Relaxed structures from a DFT study of these cases:
- a Ga vacancy with added H near the interface of amorphous Al2O3 on amorphous InGa3Zn2O8
- a Ga vacancy near the interface of amorphous Al2O3 on amorphous InGa3Zn2O8

They can include metastable forms and reference structures, such as a clean host or a free molecule. Learned potentials proposed many of the starting structures, and made any amorphous part.

A periodic cell (Al52Ga29HIn10O158Zn20, charge -2), relaxed in HSE06:
270
Lattice="11 0 0 0 11 0 0 0 25.3497" pbc="T T T"
Ga 8.369 3.917 0.228
O 7.86 9.328 0.239
O 0.276 9.879 0.283
In 2.529 3.879 0.39
Zn 7.517 0.271 0.69
Zn 3.588 0.671 0.676
O 5.642 7.173 0.774
Ga 9.578 9.059 0.936
Ga 5.541 5.222 0.95
Ga 3.416 7.311 1
O 3.682 5.448 1.116
O 5.778 3.16 1.204
O 8.931 5.474 1.159
In 10.959 6.167 1.238
O 1.496 7.694 1.186
O 8.977 2.845 1.61
O 0.327 0.977 1.734
O 2.963 2.299 1.676
Zn 10.928 2.867 1.66
O 3.273 10.119 1.758
Zn 1.433 9.681 1.893
O 8.974 10.516 2.147
O 6.277 0.326 2.191
O 9.87 7.774 2.34
O 0.718 4.476 2.356
Ga 6.043 2.07 2.619
O 5.979 5.485 2.793
Zn 8.297 6.385 2.796
O 3.912 7.81 2.755
Ga 10.278 0.367 3.138
O 7.245 7.977 3.144
Zn 8.684 3.628 3.309
Ga 5.599 7.27 3.293
Ga 2.825 2.017 3.461
Ga 3.836 9.873 3.472
In 7.282 9.99 3.483
O 0.368 9.825 3.593
O 7.278 2.393 3.948
O 4.656 2.51 3.87
Zn 4.783 4.548 3.93
O 0.974 6.735 3.906
Ga 10.714 8.063 3.972
O 2.844 0.355 4.136
Ga 1.267 4.824 4.083
O 9.994 1.819 4.284
O 8.677 5.204 4.322
Zn 2.828 7.136 4.352
O 5.412 9.769 4.393
O 1.755 2.955 4.57
O 3.106 5.194 4.659
O 2.962 8.935 5.033
O 8.627 10.646 4.955
O 5.091 7.223 5.126
Zn 1.586 10.339 5.133
Ga 8.299 1.482 5.241
Ga 5.485 2.421 5.584
O 5.911 4.228 5.622
O 10.006 7.982 5.63
O 0.526 4.691 5.82
Zn 10.695 2.902 5.871
Ga 4.633 8.872 5.989
O 6.65 1.135 6.164
In 7.802 4.975 6.244
Zn 4.813 5.862 6.406
O 8.76 2.827 6.505
In 2.432 3.852 6.53
Zn 10.767 6.326 6.628
O 4.043 2.439 6.745
In 9.092 9.529 6.715
O 0.545 10.28 6.692
O 4.553 10.473 7.003
O 7.065 9.147 7.219
O 0.95 2.451 7.432
O 9.224 5.66 7.489
O 1.374 7.065 7.457
Ga 6.323 10.803 7.482
O 6.332 6.025 7.606
O 3.631 5.084 7.711
Zn 1.47 0.566 7.813
O 4.226 8.084 7.781
Ga 0.865 8.738 7.786
O 8.8 0.22 8.101
O 10.117 8.797 8.45
Ga 4.439 1.945 8.465
In 8.032 2.223 8.493
O 6.121 1.21 8.737
Ga 3.867 9.821 8.677
Zn 2.925 6.701 8.758
In 6.154 7.805 8.818
O 3.15 0.768 8.916
Ga 5.434 4.851 8.939
O 2.031 9.592 8.868
O 7.105 4.005 9.032
Ga 0.352 2.753 9.2
Zn 8.764 5.155 9.285
O 9.633 3.212 9.525
O 5.521 9.772 9.599
O 0.239 0.877 9.666
O 4.461 3.318 9.681
O 1.601 3.952 9.796
Ga 9.576 10.953 9.798
O 4.838 6.318 9.885
O 7.808 7.294 9.939
Ga 9.524 7.91 9.944
Zn 1.907 0.059 10.397
O 10.088 6.237 10.376
O 8.218 1.026 10.572
O 1.999 7.014 10.584
Zn 6.274 0.322 10.651
Ga 3.018 3.273 10.816
O 9.84 9.498 10.966
In 0.782 5.437 11.208
O 2.994 9.824 11.338
O 2.389 1.712 11.535
In 9.177 2.597 11.678
Zn 4.481 6.368 11.814
Zn 7.888 6.35 11.787
Ga 2.217 8.291 11.939
O 0.037 3.557 11.995
O 3.31 4.635 12.029
O 5.293 1.181 12.112
O 8.321 4.485 12.109
O 6.178 6.874 12.484
Zn 3.715 0.15 12.571
O 10.302 1.128 12.846
Ga 9.893 9.128 12.845
Ga 1.096 1.539 12.891
O 8.525 7.926 12.918
H 3.332 4.409 12.967
O 3.463 7.532 13.014
O 0.63 8.336 13.048
O 0.632 5.667 13.335
O 1.99 0.055 13.55
Ga 6.102 2.134 13.457
O 7.99 2.17 13.561
Ga 6.75 8.243 13.572
O 6.117 3.957 13.749
Al 0.123 4.055 13.724
O 6.494 10.037 13.744
Al 7.981 4.13 13.81
O 1.326 2.846 14.113
Al 0.682 7.066 14.367
O 9.718 10.085 14.405
Ga 9.429 1 14.603
O 9.616 3.946 14.59
O 7.639 5.624 14.778
Al 3.747 7.44 14.783
Al 5.828 5.383 14.948
O 4.1 5.645 14.871
O 5.747 7.502 15.046
O 5.496 1.443 15.093
O 3.333 9.257 15.139
Al 1.995 10.446 15.183
Al 6.445 10.877 15.265
O 2.079 6.811 15.356
O 10.27 7.304 15.38
O 3.213 3.391 15.711
O 8.034 0.431 15.868
O 10.542 1.874 15.928
Al 1.56 2.538 15.895
Al 2.649 5.105 15.851
Al 8.655 6.57 15.929
Al 9.907 9.024 15.871
O 2.297 0.92 16.082
O 8.212 8.345 16.059
O 0.643 9.659 16.068
Al 4.76 2.75 16.186
O 0.839 4.262 16.174
Al 9.92 3.575 16.41
O 5.839 4.17 16.4
O 5.732 9.812 16.456
Al 6.474 8.121 16.694
Al 4.082 9.363 16.735
O 8.142 2.915 16.946
O 9.125 5.166 16.957
O 4.24 7.681 17.119
O 7.015 6.401 17.169
Al 7.359 4.511 17.287
Al 8.05 1.25 17.451
O 2.715 5.328 17.621
O 4.412 1.92 17.678
O 2.936 10.18 17.684
Al 1.167 9.601 17.796
Al 2.771 1.01 17.935
O 1.626 2.502 17.856
Al 2.995 6.982 18.149
Al 1.262 4.349 18.195
O 10.297 9.096 18.203
O 6.639 0.62 18.331
O 10.389 3.439 18.254
O 1.514 7.944 18.25
O 6.878 8.549 18.426
O 9.429 0.803 18.491
O 0.959 0.176 18.639
Al 0.013 1.791 18.566
O 0.219 5.72 18.642
Al 9.55 5.036 18.939
Al 7.374 6.881 18.905
Al 10.857 7.428 18.97
O 7.589 4.756 19.065
O 9.104 6.862 19.121
Al 5.241 1.55 19.214
Al 6.477 10.068 19.335
Al 9.541 10.243 19.367
O 3.51 0.922 19.69
O 4.846 9.366 19.719
O 3.571 6.811 19.801
O 1.978 4.237 20.038
O 6.038 2.928 20.138
O 6.087 6.46 20.079
O 8.034 10.01 20.23
O 0.547 1.87 20.297
Al 1.053 0.131 20.506
Al 6.282 4.717 20.472
O 5.849 0.485 20.639
O 2.188 9.733 20.632
O 9.853 4.695 20.688
O 0.279 7.503 20.698
Al 5.009 7.821 20.652
Al 3.858 10.464 20.69
Al 3.025 5.474 20.785
O 10.493 10.338 20.821
Al 1.405 3.044 21.21
O 4.461 4.617 21.402
Al 6.655 1.855 21.467
Al 0.13 5.816 21.501
Al 1.823 8.122 21.539
O 6.323 8.523 21.717
O 1.889 6.223 21.911
O 3.678 8.177 21.91
Al 7.682 9.53 21.898
O 8.33 2.328 21.997
O 7.272 4.871 22.033
O 2.771 2.437 22.248
Al 8.96 4.207 22.151
O 1.094 0.363 22.312
O 0.506 3.962 22.389
O 4.009 10.923 22.496
Al 4.219 3.384 22.642
Al 10.708 10.148 22.61
O 9.178 9.03 22.736
O 9.894 6.021 22.776
O 7.203 0.044 22.891
O 5.71 2.448 22.852
Al 2.569 0.817 23.043
O 0.896 8.795 23.055
Al 6.65 5.751 23.442
Al 8.504 1.31 23.463
O 5.087 6.388 23.525
Al 4.298 7.909 23.498
Al 5.47 10.784 23.527
Al 9.333 7.45 23.55
O 10.016 0.454 23.893
O 9.321 3.783 23.953
Al 0.088 3.966 24.054
O 7.667 7.077 24.054
O 5.444 9.139 24.197
O 4.105 3.466 24.41
O 2.153 0.559 24.704
O 2.962 8.013 24.656
Al 5.766 2.579 24.764
O 6.693 4.56 24.835
Al 1.125 8.371 24.788
O 5.176 0.849 24.907
O 7.584 1.886 24.872
O 0.969 5.137 25.018
O 10.335 7.686 25.003
O 0.553 2.589 25.069
Al 6.65 8.158 25.066
Al 0.434 0.742 25.215

A periodic cell (Al52Ga29HIn10O158Zn20, charge +3, net moment 1 μB), relaxed in HSE06:
270
Lattice="11 0 0 0 11 0 0 0 25.3497" pbc="T T T"
Ga 8.411 3.859 0.169
O 7.896 9.376 0.182
O 0.259 9.911 0.202
In 2.549 3.929 0.388
Zn 3.588 0.741 0.64
Zn 7.6 0.346 0.699
Ga 5.576 5.139 0.936
O 5.929 7.129 0.863
Ga 9.593 9.063 0.906
Ga 3.211 7.3 1.027
O 8.944 5.416 1.117
O 3.732 5.51 1.058
O 5.784 3.158 1.183
In 10.929 6.15 1.183
O 1.405 7.727 1.174
O 9.057 2.76 1.515
Zn 0.018 2.875 1.621
O 3.273 10.127 1.641
O 0.379 0.964 1.676
O 2.985 2.353 1.665
Zn 1.408 9.893 1.826
O 8.994 10.524 2.1
O 6.345 0.409 2.171
O 0.778 4.503 2.327
O 9.867 7.76 2.308
Ga 6.039 2.127 2.654
O 3.943 7.821 2.679
O 6.002 5.436 2.79
Zn 8.346 6.38 2.778
Ga 5.684 7.281 2.8
Ga 10.288 0.388 3.076
Zn 8.799 3.531 3.217
O 7.274 7.963 3.26
Ga 3.807 9.94 3.356
In 7.31 9.998 3.421
Ga 2.857 2.103 3.459
O 0.366 9.855 3.531
O 4.676 2.598 3.926
O 1.067 6.772 3.913
Ga 10.778 8.077 3.906
O 2.82 0.411 4.039
O 7.274 2.483 3.995
Zn 4.853 4.666 4.066
Ga 1.276 4.879 4.085
O 9.979 1.834 4.198
O 8.838 5.133 4.202
O 5.403 9.952 4.271
Zn 2.947 7.153 4.395
O 1.726 2.978 4.566
O 3.123 5.182 4.749
O 2.973 9.024 4.915
O 8.62 10.66 4.917
Zn 1.575 10.385 5.057
Ga 8.286 1.468 5.212
O 4.989 7.304 5.204
Ga 5.521 2.465 5.632
O 10.045 8.01 5.565
Zn 10.852 2.811 5.734
Ga 4.71 9.034 5.735
O 5.97 4.304 5.793
O 0.528 4.701 5.837
In 7.988 4.803 6.052
O 6.64 1.124 6.209
O 8.857 2.79 6.454
In 2.468 3.907 6.526
Zn 10.733 6.356 6.532
Zn 4.888 6.052 6.553
In 9.081 9.531 6.646
O 0.528 10.32 6.619
O 4.072 2.486 6.806
O 4.523 10.172 7.142
O 7.075 9.151 7.196
O 1.02 2.408 7.397
O 9.108 5.787 7.401
O 1.346 7.102 7.383
Ga 6.255 10.769 7.588
Zn 1.587 0.527 7.742
Ga 0.825 8.783 7.693
O 3.681 5.117 7.81
O 6.177 6.135 7.995
O 8.808 0.184 8.116
In 8.069 2.164 8.392
O 10.083 8.758 8.39
Ga 4.431 1.939 8.526
O 6.13 1.277 8.733
Ga 5.43 4.643 8.744
Zn 2.699 6.692 8.739
O 4.181 7.909 8.785
O 1.913 9.67 8.829
O 7.123 3.932 8.879
In 6.291 7.994 8.862
O 3.211 0.709 8.958
Ga 3.823 9.71 8.972
Ga 0.339 2.74 9.112
Zn 8.779 5.075 9.134
O 9.624 3.232 9.475
O 5.691 9.924 9.561
O 0.196 0.931 9.72
O 4.469 3.351 9.741
O 1.549 3.965 9.751
Ga 9.59 10.957 9.796
Ga 9.531 7.913 9.886
O 7.784 7.446 10.172
Zn 1.839 0.094 10.353
O 9.997 6.2 10.439
Zn 6.365 0.381 10.63
O 8.25 1.031 10.598
O 1.862 7.004 10.564
Ga 2.967 3.37 10.832
O 5.23 6.154 10.963
O 9.897 9.485 10.957
In 0.795 5.368 11.228
O 3.052 9.796 11.191
O 2.384 1.734 11.49
In 9.15 2.595 11.651
Zn 8.408 6.316 11.788
Ga 2.224 8.295 11.797
O 10.973 3.526 12.026
O 5.811 6.193 12
O 5.31 1.063 12.1
O 3.017 4.63 12.126
O 8.224 4.461 12.167
Zn 3.643 0.214 12.431
H 3.43 6.533 12.673
Ga 1.051 1.607 12.807
Ga 9.993 9.206 12.806
O 10.28 1.079 12.859
O 3.458 7.456 12.983
O 8.585 7.897 12.982
O 0.704 8.388 13.02
O 0.438 5.717 13.324
O 1.961 0.081 13.438
Ga 6.169 1.889 13.445
O 8.013 2.152 13.646
Zn 4.083 4.229 13.616
O 5.957 3.717 13.666
Al 0.04 4.078 13.739
Al 7.821 4.072 13.841
O 6.73 10.238 13.9
O 1.255 2.863 14.1
Ga 7.276 8.553 14.089
Al 0.693 7.111 14.307
O 9.691 10.03 14.433
Ga 9.448 0.985 14.607
O 9.53 4.032 14.64
O 7.536 5.642 14.737
Al 3.775 7.53 14.829
O 4.242 5.748 14.974
O 5.827 7.644 14.976
O 3.398 9.332 15.033
Al 2.038 10.516 15.072
O 5.541 1.444 15.169
O 2.113 6.805 15.25
O 10.34 7.339 15.417
Al 6.526 10.995 15.448
O 3.3 3.481 15.478
Al 5.918 5.795 15.556
Al 8.792 6.485 15.735
Al 1.487 2.533 15.845
O 10.566 1.917 15.929
Al 2.586 5.144 15.851
O 8.173 8.268 15.893
O 8.154 0.416 15.99
O 2.345 0.976 16.002
Al 10.002 9.065 15.962
O 0.734 9.695 15.989
Al 4.801 2.787 16.146
O 0.878 4.311 16.138
Al 9.885 3.583 16.414
O 5.877 4.178 16.456
O 5.778 9.835 16.513
Al 4.106 9.439 16.658
Al 6.515 8.199 16.761
O 9.061 5.215 16.949
O 4.175 7.713 16.935
O 8.171 2.917 16.99
O 6.773 6.404 17.129
Al 7.38 4.454 17.364
Al 8.093 1.272 17.534
O 4.396 2.006 17.635
O 2.721 5.367 17.59
O 2.979 10.229 17.623
Al 1.244 9.667 17.707
O 1.639 2.536 17.78
Al 2.792 1.062 17.883
O 10.227 9.126 17.992
Al 2.99 7.038 18.085
O 10.413 3.489 18.227
Al 1.277 4.358 18.188
O 1.49 7.991 18.173
O 6.632 0.65 18.308
O 6.967 8.55 18.435
O 9.474 0.851 18.532
Al 0.041 1.822 18.546
O 0.981 0.196 18.573
O 0.238 5.744 18.66
Al 10.847 7.45 18.824
Al 7.365 6.85 18.935
Al 9.566 5.053 18.968
O 7.603 4.837 19.077
O 9.121 6.894 19.087
Al 5.227 1.604 19.168
Al 9.565 10.258 19.316
Al 6.489 10.089 19.351
O 3.502 0.972 19.626
O 4.851 9.372 19.646
O 3.606 6.858 19.699
O 2.014 4.224 19.96
O 6.035 2.951 20.106
O 6.07 6.474 20.087
O 8.067 10.09 20.204
O 0.587 1.881 20.256
Al 1.115 0.136 20.449
Al 6.21 4.733 20.516
O 5.789 0.491 20.584
Al 3.042 5.504 20.638
O 0.29 7.566 20.638
Al 5.016 7.859 20.639
O 2.285 9.765 20.584
Al 3.955 10.551 20.646
O 9.825 4.641 20.696
O 10.597 10.223 20.713
Al 1.48 3.033 21.17
O 4.422 4.664 21.379
Al 6.615 1.835 21.456
Al 0.09 5.685 21.534
O 1.784 6.36 21.612
Al 1.911 8.267 21.561
O 6.337 8.598 21.63
O 8.302 2.307 21.927
O 3.705 8.104 21.924
Al 7.703 9.572 21.871
O 7.237 4.873 22.019
Al 8.854 4.102 22.104
O 1.119 0.373 22.242
O 2.816 2.424 22.201
O 0.661 4.058 22.341
O 4.034 10.904 22.469
Al 4.215 3.418 22.644
Al 10.727 10.178 22.562
O 9.207 9.061 22.666
O 7.178 0.074 22.834
O 5.705 2.491 22.815
O 9.932 6.074 22.753
Al 2.594 0.81 23.009
O 0.921 8.825 23.008
Al 8.502 1.31 23.416
Al 6.67 5.75 23.463
Al 9.344 7.488 23.51
Al 4.297 7.882 23.544
Al 5.469 10.758 23.542
O 5.104 6.377 23.599
O 10.03 0.48 23.796
O 9.358 3.765 23.846
Al 0.121 3.985 24
O 7.684 7.106 23.977
O 5.456 9.108 24.2
O 4.112 3.494 24.4
O 2.922 7.992 24.646
O 2.158 0.572 24.656
Al 5.776 2.587 24.736
O 7.6 1.914 24.816
O 6.731 4.528 24.802
Al 1.092 8.403 24.77
O 5.176 0.869 24.869
O 0.566 2.607 25.007
O 0.994 5.163 24.966
O 10.33 7.708 24.96
Al 6.722 8.173 25.04
Al 0.438 0.771 25.144

A periodic cell (Al52Ga29HIn10O158Zn20, charge -1, net moment 1 μB), relaxed in HSE06:
270
Lattice="11 0 0 0 11 0 0 0 25.3497" pbc="T T T"
Ga 8.366 3.918 0.224
O 7.855 9.335 0.236
O 0.273 9.88 0.277
In 2.53 3.881 0.388
Zn 7.504 0.277 0.689
Zn 3.584 0.675 0.671
O 5.633 7.175 0.762
Ga 9.574 9.064 0.931
Ga 5.54 5.224 0.952
Ga 3.416 7.312 0.997
O 3.681 5.449 1.12
O 5.777 3.167 1.203
O 8.925 5.475 1.162
In 10.954 6.169 1.228
O 1.495 7.694 1.183
O 8.972 2.848 1.612
O 0.325 0.982 1.725
O 2.96 2.301 1.677
Zn 10.924 2.872 1.65
O 3.27 10.126 1.762
Zn 1.431 9.677 1.886
O 8.967 10.519 2.149
O 6.273 0.34 2.199
O 9.866 7.778 2.336
O 0.709 4.482 2.357
Ga 6.037 2.084 2.623
O 5.975 5.494 2.798
Zn 8.294 6.398 2.792
O 3.909 7.812 2.758
Ga 10.278 0.374 3.124
O 7.239 7.984 3.149
Zn 8.673 3.652 3.297
Ga 5.595 7.277 3.302
Ga 2.818 2.023 3.463
Ga 3.832 9.885 3.475
In 7.275 9.996 3.481
O 0.364 9.83 3.589
O 4.649 2.529 3.874
Zn 4.773 4.566 3.933
O 0.963 6.74 3.917
O 7.268 2.418 3.959
Ga 10.706 8.071 3.967
O 2.844 0.364 4.148
Ga 1.253 4.83 4.083
O 9.993 1.812 4.286
O 8.682 5.219 4.328
Zn 2.819 7.14 4.342
O 5.405 9.771 4.401
O 1.744 2.96 4.574
O 3.096 5.198 4.676
O 2.949 8.936 5.036
O 8.601 10.655 4.967
O 5.088 7.225 5.139
Zn 1.575 10.342 5.124
Ga 8.299 1.498 5.235
Ga 5.486 2.445 5.581
O 5.91 4.253 5.636
O 10.009 7.999 5.634
Zn 10.715 2.893 5.85
O 0.518 4.698 5.828
Ga 4.612 8.869 5.987
O 6.649 1.162 6.175
In 7.812 4.98 6.243
Zn 4.824 5.873 6.429
O 8.767 2.844 6.507
In 2.439 3.874 6.525
Zn 10.752 6.333 6.607
O 4.045 2.456 6.749
In 9.086 9.543 6.712
O 0.544 10.29 6.698
O 4.54 10.461 7.009
O 7.066 9.159 7.246
O 0.959 2.462 7.434
O 9.205 5.707 7.511
O 1.342 7.067 7.477
Ga 6.308 10.813 7.457
O 6.338 6.033 7.644
O 3.633 5.101 7.738
Zn 1.485 0.58 7.792
O 4.215 8.071 7.801
Ga 0.849 8.75 7.783
O 8.817 0.232 8.102
Ga 4.434 1.944 8.464
In 8.026 2.211 8.481
O 10.101 8.808 8.461
O 6.112 1.196 8.74
Zn 2.888 6.708 8.738
Ga 3.858 9.813 8.688
In 6.154 7.823 8.825
O 3.141 0.766 8.913
O 2.023 9.576 8.879
O 7.11 3.991 9.046
Ga 5.444 4.849 8.955
Ga 0.353 2.748 9.193
Zn 8.786 5.098 9.272
O 9.634 3.209 9.532
O 5.489 9.759 9.633
O 0.236 0.884 9.674
O 4.456 3.317 9.683
O 1.579 3.961 9.823
Ga 9.58 10.961 9.8
O 4.9 6.311 9.947
Ga 9.491 7.944 9.948
O 7.751 7.421 10.074
Zn 1.889 0.04 10.384
O 9.997 6.252 10.456
Zn 6.266 0.308 10.646
O 8.212 1.02 10.577
O 1.997 6.972 10.606
Ga 3.01 3.266 10.81
O 9.872 9.514 10.987
In 0.736 5.426 11.225
O 2.974 9.811 11.34
O 2.377 1.705 11.524
In 9.166 2.579 11.688
Zn 4.408 6.321 11.791
Zn 8.107 6.357 11.814
Ga 2.215 8.278 11.941
O 0.01 3.554 12.03
O 5.284 1.167 12.115
O 8.291 4.474 12.121
O 3.335 4.59 12.062
Zn 3.686 0.166 12.542
O 6.23 6.966 12.48
O 10.29 1.1 12.857
Ga 1.079 1.544 12.877
Ga 9.958 9.18 12.861
H 3.361 4.335 12.992
O 3.493 7.508 12.987
O 8.607 7.921 12.957
O 0.654 8.338 13.076
O 0.586 5.679 13.352
O 1.973 0.056 13.532
Ga 6.093 2.114 13.457
O 7.977 2.168 13.567
O 6.096 3.945 13.765
Al 0.124 4.056 13.768
Al 7.968 4.102 13.818
Ga 6.979 8.344 13.778
O 6.603 10.102 13.77
O 1.335 2.838 14.105
Al 0.662 7.071 14.401
O 9.721 10.072 14.448
Ga 9.443 0.984 14.625
O 9.598 3.936 14.603
O 7.615 5.628 14.744
Al 3.755 7.435 14.755
O 4.118 5.645 14.892
Al 5.824 5.311 15.016
O 5.753 7.493 14.962
O 5.504 1.442 15.107
O 3.344 9.25 15.11
Al 2.005 10.446 15.158
O 2.092 6.808 15.338
Al 6.472 10.908 15.303
O 10.263 7.301 15.446
O 3.222 3.388 15.702
Al 2.643 5.098 15.844
O 8.062 0.43 15.903
O 10.559 1.872 15.931
Al 1.567 2.528 15.887
Al 8.634 6.549 15.927
O 8.132 8.326 15.934
Al 9.91 9.024 15.948
O 0.674 9.645 16.042
O 2.315 0.913 16.071
O 0.844 4.264 16.134
Al 4.75 2.725 16.198
Al 9.918 3.563 16.416
O 5.843 4.133 16.434
O 5.735 9.797 16.432
Al 6.42 8.091 16.703
Al 4.084 9.37 16.706
O 9.107 5.149 16.949
O 8.148 2.901 16.964
O 7 6.383 17.147
O 4.283 7.683 17.092
Al 7.364 4.481 17.319
Al 8.053 1.245 17.482
O 2.719 5.332 17.608
O 4.409 1.906 17.686
O 2.952 10.172 17.673
O 1.633 2.501 17.84
Al 1.193 9.605 17.761
Al 2.775 1.003 17.935
Al 3.01 6.987 18.132
O 10.254 9.097 18.091
O 10.399 3.438 18.245
Al 1.277 4.343 18.202
O 1.516 7.947 18.221
O 6.631 0.603 18.323
O 6.889 8.535 18.405
O 9.438 0.803 18.499
O 0.962 0.165 18.615
Al 0.02 1.787 18.558
O 0.223 5.715 18.608
Al 9.559 5.034 18.934
Al 7.374 6.865 18.903
Al 10.866 7.415 18.935
O 7.595 4.765 19.074
O 9.11 6.865 19.078
Al 5.238 1.538 19.224
Al 6.478 10.052 19.334
Al 9.546 10.229 19.34
O 3.503 0.909 19.691
O 4.846 9.354 19.701
O 3.571 6.809 19.784
O 1.977 4.234 20.026
O 6.046 2.918 20.133
O 6.081 6.453 20.069
O 8.043 10.001 20.211
O 0.56 1.861 20.281
Al 1.065 0.12 20.49
Al 6.269 4.71 20.486
O 5.85 0.472 20.633
Al 5.011 7.816 20.65
O 2.194 9.721 20.613
O 9.855 4.703 20.677
O 0.282 7.5 20.663
Al 3.863 10.449 20.689
Al 3.025 5.474 20.774
O 10.511 10.306 20.785
Al 1.403 3.04 21.205
O 4.459 4.61 21.389
Al 6.661 1.843 21.472
Al 0.128 5.822 21.495
Al 1.823 8.12 21.526
O 6.332 8.528 21.69
O 1.887 6.226 21.895
O 3.68 8.177 21.899
Al 7.685 9.537 21.887
O 8.335 2.333 21.992
O 7.272 4.873 22.031
Al 8.962 4.212 22.146
O 2.768 2.437 22.242
O 1.096 0.354 22.292
O 0.499 3.962 22.378
O 4.008 10.921 22.49
Al 4.217 3.381 22.64
Al 10.71 10.143 22.592
O 9.179 9.035 22.723
O 5.708 2.446 22.847
O 9.89 6.03 22.763
O 7.202 0.055 22.874
Al 2.565 0.815 23.034
O 0.893 8.787 23.041
Al 6.65 5.753 23.442
Al 8.51 1.317 23.46
O 5.085 6.387 23.502
Al 9.329 7.456 23.544
Al 4.294 7.908 23.493
Al 5.469 10.788 23.524
O 10.021 0.454 23.877
O 9.321 3.791 23.949
Al 0.089 3.965 24.049
O 7.665 7.083 24.049
O 5.447 9.139 24.181
O 4.104 3.466 24.407
O 2.151 0.558 24.694
O 2.959 8.014 24.651
Al 5.766 2.582 24.761
O 6.69 4.563 24.833
Al 1.122 8.371 24.78
O 5.179 0.849 24.907
O 7.585 1.89 24.867
O 0.969 5.137 25.013
O 10.331 7.689 24.997
O 0.552 2.589 25.062
Al 6.647 8.163 25.061
Al 0.434 0.742 25.207
